Relaxed structures from a DFT study of gaseous Si(NMe2)3(NEtMe); name: tris(dimethylamino)(ethylmethylamino)silane

They can include metastable forms and fragments. An ion may have rearranged or come apart. Learned potentials proposed many of the starting structures.

The neutral form of Si(NMe2)3(NEtMe) (9 C, 26 H, 4 N and 1 Si atoms, singlet), relaxed in ωB97X-D3(BJ):
40
pbc="F F F"
Si 0.293 0.044 -0.021
C 1.581 -2.248 0.86
N 0.638 -1.642 -0.054
C -0.195 -2.607 -0.741
H 2.222 -2.983 0.337
H 2.24 -1.484 1.295
H 1.078 -2.781 1.692
H -0.923 -2.093 -1.384
H -0.758 -3.248 -0.034
H 0.412 -3.278 -1.378
C -1.068 1.517 -1.939
N -0.177 0.418 -1.635
C 0.489 -0.117 -2.803
H -0.528 2.392 -2.354
H -1.6 1.843 -1.036
H -1.829 1.215 -2.684
H 1.193 -0.909 -2.512
H 1.058 0.662 -3.35
H -0.239 -0.549 -3.517
C 2.664 1.421 -0.45
N 1.651 0.974 0.482
C 2.039 1.131 1.868
H 2.293 1.354 -1.481
H 3.593 0.82 -0.38
H 2.938 2.476 -0.26
H 2.986 0.601 2.096
H 1.258 0.731 2.53
H 2.193 2.197 2.123
C -3.206 -0.487 0.543
C -1.975 -0.555 1.449
N -0.94 0.414 1.121
C -1.2 1.757 1.598
H -3.964 -1.228 0.847
H -2.926 -0.688 -0.503
H -3.679 0.508 0.579
H -1.537 -1.564 1.395
H -2.278 -0.407 2.503
H -1.25 1.786 2.704
H -2.153 2.172 1.216
H -0.394 2.433 1.279

The cation of Si(NMe2)3(NEtMe) (9 C, 26 H, 4 N and 1 Si atoms, charge +1, doublet), relaxed in ωB97X-D3(BJ):
40
pbc="F F F"
Si -0.032 -0.16 0.411
C 1.969 0.75 2.063
N 0.543 0.653 1.775
C -0.301 1.229 2.816
H 2.182 0.371 3.078
H 2.555 0.141 1.361
H 2.327 1.793 2.011
H -0.022 0.813 3.799
H -1.356 0.987 2.64
H -0.189 2.326 2.868
C 0.565 -2.421 -1.05
N 0.567 -1.725 0.228
C 0.861 -2.581 1.372
H 0.289 -1.739 -1.87
H -0.16 -3.255 -1.059
H 1.561 -2.843 -1.276
H 0.851 -1.993 2.3
H 0.117 -3.391 1.471
H 1.857 -3.043 1.266
C -2.554 -1.074 -0.207
N -1.687 0.046 0.148
C -2.408 1.308 0.248
H -1.994 -2.017 -0.198
H -2.995 -0.938 -1.211
H -3.382 -1.163 0.516
H -1.752 2.117 0.598
H -3.241 1.224 0.967
H -2.838 1.603 -0.726
C -0.559 1.134 -2.947
C 0.205 1.763 -1.773
N 0.85 0.724 -0.991
C 2.22 0.443 -1.338
H 0.118 0.579 -3.613
H -1.341 0.452 -2.583
H -1.034 1.934 -3.532
H -0.49 2.307 -1.123
H 0.969 2.465 -2.139
H 2.323 0.385 -2.434
H 2.556 -0.488 -0.869
H 2.851 1.284 -0.995
